Relaxed structures from a DFT study of the gas-phase ligand exchange HfF4 + Al(CH3)3 → Hf(CH3)F3 + Al(CH3)2F

They can include metastable forms and fragments. Learned potentials proposed many of the starting structures.

A free molecule (1 C, 3 F, 3 H and 1 Hf atoms, singlet), relaxed in ωB97X-D3(BJ):
8
pbc="F F F"
Hf -0.39 0.908 -0.342
C 0.43 -1.003 0.377
H 0.196 -1.828 -0.318
H 1.529 -0.955 0.478
H 0.016 -1.272 1.365
F -2.276 0.667 -0.506
F 0.055 2.221 0.969
F 0.441 1.262 -2.023

The products' complex (1 Al, 3 C, 4 F, 9 H and 1 Hf atoms, singlet), relaxed in ωB97X-D3(BJ):
18
pbc="F F F"
Hf 1.659 -1.037 -0.514
F 0.341 -0.673 1.12
F 2.732 -2.102 0.646
F 1.982 -1.909 -2.178
F -0.303 -0.578 -1.197
Al -1.214 -0.131 0.326
C 2.702 0.878 -0.677
H 2.684 1.416 0.288
H 2.222 1.52 -1.436
H 3.757 0.74 -0.968
C -1.298 1.805 0.423
H -1.581 2.153 1.431
H -0.328 2.27 0.178
H -2.043 2.216 -0.28
C -2.605 -1.439 0.657
H -2.999 -1.359 1.684
H -2.248 -2.474 0.523
H -3.46 -1.298 -0.026

An intermediate (1 Al, 3 C, 4 F, 9 H and 1 Hf atoms, singlet), relaxed in ωB97X-D3(BJ):
18
pbc="F F F"
Hf -1.521 -0.095 -1.768
F -1.368 1.442 -2.878
F -3.272 -0.522 -1.159
F -1.324 -1.456 -3.105
F -1.259 1.14 -0.065
Al 0.208 0.399 0.681
C 1.708 1.61 0.425
H 1.792 1.955 -0.619
H 1.612 2.511 1.054
H 2.67 1.137 0.691
C 0.391 -1.116 -0.821
H 0.912 -1.018 -1.792
H 1.224 -1.301 -0.118
H -0.132 -2.091 -0.837
C -0.326 -0.508 2.317
H -1.202 -1.161 2.164
H 0.484 -1.138 2.723
H -0.597 0.212 3.107
